Relaxed structures: P4/mmm FePd(100) on R-3m Th3N4(0001)

5 cells of FePd(100) on 4 of Th3N4(0001), with [001] along [1-210]; the film is strained by +4.0% and −0.6% in the plane and −1.9% along its normal. The learned potential PET-MAD placed the film on the substrate, for up to three pairs of terminations. DFT then relaxed up to 6 Å on each side of the interface, with the rest of the substrate held and the rest of the film rigid, and the same atoms of each slab alone.

The interface (25 Fe, 32 N, 25 Pd and 24 Th atoms), relaxed in r2SCAN+rVV10:
106
Lattice="3.872 0 0 0 13.413 0 0 0 43.2" pbc="T T F"
N 1.919 1.102 6.677
N 3.855 4.456 6.677
N 1.919 7.809 6.677
N 3.855 11.162 6.677
Th 3.855 2.219 7.248
Th 1.919 5.572 7.248
Th 3.855 8.925 7.248
Th 1.919 12.279 7.248
N 1.941 3.352 9.07
N 0.005 6.705 9.07
N 1.941 10.058 9.07
N 0.005 13.411 9.07
Th 1.921 1.105 10.28
Th 3.857 4.458 10.28
Th 1.921 7.812 10.28
Th 3.857 11.165 10.28
N 0 2.236 11.464
N 1.936 5.589 11.464
N 0 8.942 11.464
N 1.936 12.295 11.464
Th 0 0 13.307
Th 1.936 3.353 13.307
Th 0 6.707 13.307
Th 1.936 10.06 13.307
N 1.936 1.118 13.883
N 0 4.471 13.883
N 1.936 7.824 13.883
N 0 11.178 13.883
N 0 0 15.759
N 1.936 3.353 15.759
N 0 6.707 15.759
N 1.936 10.06 15.759
Th 1.936 1.118 16.334
Th 0 4.471 16.334
Th 1.936 7.824 16.334
Th 0 11.178 16.334
N 0 2.236 18.178
N 1.936 5.589 18.178
N 0 8.942 18.178
N 1.936 12.295 18.178
Th 1.949 10.051 19.344
Th 3.835 0.037 19.385
Th 1.975 3.364 19.393
Th 3.867 6.685 19.362
N 1.827 1.152 20.487
N 0.2 4.543 20.572
N 1.772 7.801 20.633
N 0.076 11.06 20.602
Th 1.703 12.242 22.345
Th 0.385 2.206 22.442
Th 0.21 8.956 22.377
Th 1.51 5.607 22.516
N 3.629 0.024 22.759
N 2.335 3.429 22.928
N 2.187 10.066 23.02
N 3.4 6.78 23.22
Fe 3.06 0.112 24.696
Fe 2.717 2.875 24.826
Fe 2.768 10.678 24.819
Fe 2.87 7.931 24.894
Fe 2.958 5.497 24.979
Pd 0.969 1.392 25.885
Pd 0.877 9.4 25.914
Pd 0.958 12.105 25.874
Pd 0.903 4.083 25.96
Pd 0.994 6.742 26.035
Fe 2.867 0.031 27.283
Fe 2.89 2.701 27.348
Fe 2.886 10.78 27.324
Fe 2.88 5.397 27.421
Fe 2.876 8.096 27.378
Pd 0.939 1.368 28.608
Pd 0.959 4.05 28.643
Pd 0.959 9.433 28.622
Pd 0.934 12.11 28.606
Pd 0.937 6.746 28.672
Fe 2.882 0.036 29.961
Fe 2.882 2.719 29.961
Fe 2.882 5.401 29.961
Fe 2.882 8.084 29.961
Fe 2.882 10.767 29.961
Pd 0.946 1.377 31.286
Pd 0.946 4.06 31.286
Pd 0.946 6.743 31.286
Pd 0.946 9.425 31.286
Pd 0.946 12.108 31.286
Fe 2.882 0.036 32.611
Fe 2.882 2.719 32.611
Fe 2.882 5.401 32.611
Fe 2.882 8.084 32.611
Fe 2.882 10.767 32.611
Pd 0.946 1.377 33.935
Pd 0.946 4.06 33.935
Pd 0.946 6.743 33.935
Pd 0.946 9.425 33.935
Pd 0.946 12.108 33.935
Fe 2.882 0.036 35.26
Fe 2.882 2.719 35.26
Fe 2.882 5.401 35.26
Fe 2.882 8.084 35.26
Fe 2.882 10.767 35.26
Pd 0.946 1.377 36.585
Pd 0.946 4.06 36.585
Pd 0.946 6.743 36.585
Pd 0.946 9.425 36.585
Pd 0.946 12.108 36.585

The strained slab of P4/mmm FePd(100) alone (25 Fe and 25 Pd atoms), relaxed in r2SCAN+rVV10:
50
Lattice="3.872 0 0 0 13.413 0 0 0 25.6" pbc="T T F"
Fe 2.924 0.081 7.061
Fe 2.924 2.763 7.061
Fe 2.924 5.446 7.061
Fe 2.924 8.129 7.061
Fe 2.924 10.811 7.061
Pd 0.988 1.422 8.071
Pd 0.988 4.105 8.071
Pd 0.988 6.787 8.071
Pd 0.988 9.47 8.071
Pd 0.988 12.152 8.071
Fe 2.924 0.081 9.489
Fe 2.924 2.763 9.489
Fe 2.924 5.446 9.489
Fe 2.924 8.128 9.489
Fe 2.924 10.811 9.489
Pd 0.988 1.422 10.792
Pd 0.988 4.105 10.792
Pd 0.988 6.787 10.792
Pd 0.988 9.47 10.792
Pd 0.988 12.153 10.792
Fe 2.924 0.081 12.138
Fe 2.924 2.764 12.138
Fe 2.924 5.446 12.138
Fe 2.924 8.129 12.138
Fe 2.924 10.812 12.138
Pd 0.988 1.422 13.462
Pd 0.988 4.105 13.462
Pd 0.988 6.788 13.462
Pd 0.988 9.47 13.462
Pd 0.988 12.153 13.462
Fe 2.924 0.081 14.787
Fe 2.924 2.764 14.787
Fe 2.924 5.446 14.787
Fe 2.924 8.129 14.787
Fe 2.924 10.812 14.787
Pd 0.988 1.422 16.112
Pd 0.988 4.105 16.112
Pd 0.988 6.788 16.112
Pd 0.988 9.47 16.112
Pd 0.988 12.153 16.112
Fe 2.924 0.081 17.436
Fe 2.924 2.764 17.436
Fe 2.924 5.446 17.436
Fe 2.924 8.129 17.436
Fe 2.924 10.812 17.436
Pd 0.988 1.422 18.761
Pd 0.988 4.105 18.761
Pd 0.988 6.788 18.761
Pd 0.988 9.47 18.761
Pd 0.988 12.153 18.761

The interface (25 Fe, 32 N, 25 Pd and 24 Th atoms), relaxed in r2SCAN+rVV10:
106
Lattice="3.872 0 0 0 13.413 0 0 0 44.8" pbc="T T F"
N 1.919 1.102 7.282
N 3.855 4.456 7.282
N 1.919 7.809 7.282
N 3.855 11.162 7.282
Th 3.855 2.219 7.853
Th 1.919 5.572 7.853
Th 3.855 8.925 7.853
Th 1.919 12.279 7.853
N 1.941 3.352 9.675
N 0.005 6.705 9.675
N 1.941 10.058 9.675
N 0.005 13.411 9.675
Th 1.921 1.105 10.885
Th 3.857 4.458 10.885
Th 1.921 7.812 10.885
Th 3.857 11.165 10.885
N 0 2.236 12.069
N 1.936 5.589 12.069
N 0 8.942 12.069
N 1.936 12.295 12.069
Th 0 0 13.912
Th 1.936 3.353 13.912
Th 0 6.707 13.912
Th 1.936 10.06 13.912
N 1.936 1.118 14.488
N 0 4.471 14.488
N 1.936 7.824 14.488
N 0 11.178 14.488
N 0 0 16.364
N 1.936 3.353 16.364
N 0 6.707 16.364
N 1.936 10.06 16.364
Th 1.936 1.118 16.939
Th 0 4.471 16.939
Th 1.936 7.824 16.939
Th 0 11.178 16.939
N 0 2.236 18.783
N 1.936 5.589 18.783
N 0 8.942 18.783
N 1.936 12.295 18.783
Th 1.929 10.045 19.911
Th 0.015 0.021 19.956
Th 1.935 3.369 19.951
Th 3.866 6.768 20.09
N 1.936 8.013 21.042
N 1.993 1.06 21.187
N 3.859 4.257 21.2
N 3.828 11.155 21.303
N 3.868 6.76 22.792
Th 3.82 2.249 22.971
Th 1.937 5.59 22.981
Th 3.806 9.014 22.985
Th 2.06 12.314 22.966
N 0.117 0.009 23.56
N 1.893 3.33 23.585
N 1.871 10.059 23.789
Pd 1.025 0.369 25.539
Pd 1.559 8.433 25.528
Pd 1.464 3.101 25.623
Pd 1.398 5.777 25.718
Pd 1.397 11.058 25.657
Fe 3.244 1.769 26.995
Fe 3.316 4.446 27.042
Fe 3.352 7.107 26.988
Fe 3.326 9.792 27.039
Fe 3.235 12.466 27.008
Pd 1.325 0.416 28.229
Pd 1.379 8.445 28.242
Pd 1.339 3.09 28.273
Pd 1.376 5.767 28.335
Pd 1.341 11.149 28.294
Fe 3.279 1.734 29.619
Fe 3.289 4.407 29.637
Fe 3.301 7.111 29.622
Fe 3.29 9.788 29.613
Fe 3.28 12.483 29.618
Pd 1.351 0.391 30.932
Pd 1.351 3.074 30.932
Pd 1.351 5.756 30.932
Pd 1.351 8.439 30.932
Pd 1.351 11.122 30.932
Fe 3.288 1.732 32.257
Fe 3.288 4.415 32.257
Fe 3.288 7.098 32.257
Fe 3.288 9.78 32.257
Fe 3.288 12.463 32.257
Pd 1.351 0.391 33.581
Pd 1.351 3.074 33.581
Pd 1.351 5.756 33.581
Pd 1.351 8.439 33.581
Pd 1.351 11.122 33.581
Fe 3.288 1.732 34.906
Fe 3.288 4.415 34.906
Fe 3.288 7.098 34.906
Fe 3.288 9.78 34.906
Fe 3.288 12.463 34.906
Pd 1.351 0.391 36.231
Pd 1.351 3.074 36.231
Pd 1.351 5.756 36.231
Pd 1.351 8.439 36.231
Pd 1.351 11.122 36.231
Fe 3.288 1.732 37.555
Fe 3.288 4.415 37.555
Fe 3.288 7.098 37.555
Fe 3.288 9.78 37.555
Fe 3.288 12.463 37.555

The strained slab of P4/mmm FePd(100) alone (25 Fe and 25 Pd atoms), relaxed in r2SCAN+rVV10:
50
Lattice="3.872 0 0 0 13.413 0 0 0 25.6" pbc="T T F"
Pd 1.327 0.236 6.859
Pd 1.327 2.918 6.859
Pd 1.327 5.601 6.859
Pd 1.327 8.284 6.859
Pd 1.327 10.966 6.859
Fe 3.262 1.577 8.196
Fe 3.262 4.26 8.196
Fe 3.262 6.943 8.196
Fe 3.262 9.625 8.196
Fe 3.262 12.308 8.196
Pd 1.327 0.236 9.486
Pd 1.327 2.919 9.486
Pd 1.327 5.601 9.486
Pd 1.327 8.284 9.486
Pd 1.327 10.966 9.486
Fe 3.262 1.577 10.838
Fe 3.262 4.26 10.838
Fe 3.262 6.943 10.838
Fe 3.262 9.625 10.838
Fe 3.262 12.308 10.838
Pd 1.326 0.236 12.138
Pd 1.326 2.919 12.138
Pd 1.326 5.601 12.138
Pd 1.326 8.284 12.138
Pd 1.326 10.966 12.138
Fe 3.262 1.577 13.462
Fe 3.262 4.26 13.462
Fe 3.262 6.943 13.462
Fe 3.262 9.625 13.462
Fe 3.262 12.308 13.462
Pd 1.326 0.236 14.787
Pd 1.326 2.919 14.787
Pd 1.326 5.601 14.787
Pd 1.326 8.284 14.787
Pd 1.326 10.966 14.787
Fe 3.262 1.577 16.112
Fe 3.262 4.26 16.112
Fe 3.262 6.943 16.112
Fe 3.262 9.625 16.112
Fe 3.262 12.308 16.112
Pd 1.326 0.236 17.436
Pd 1.326 2.919 17.436
Pd 1.326 5.601 17.436
Pd 1.326 8.284 17.436
Pd 1.326 10.966 17.436
Fe 3.262 1.577 18.761
Fe 3.262 4.26 18.761
Fe 3.262 6.943 18.761
Fe 3.262 9.625 18.761
Fe 3.262 12.308 18.761
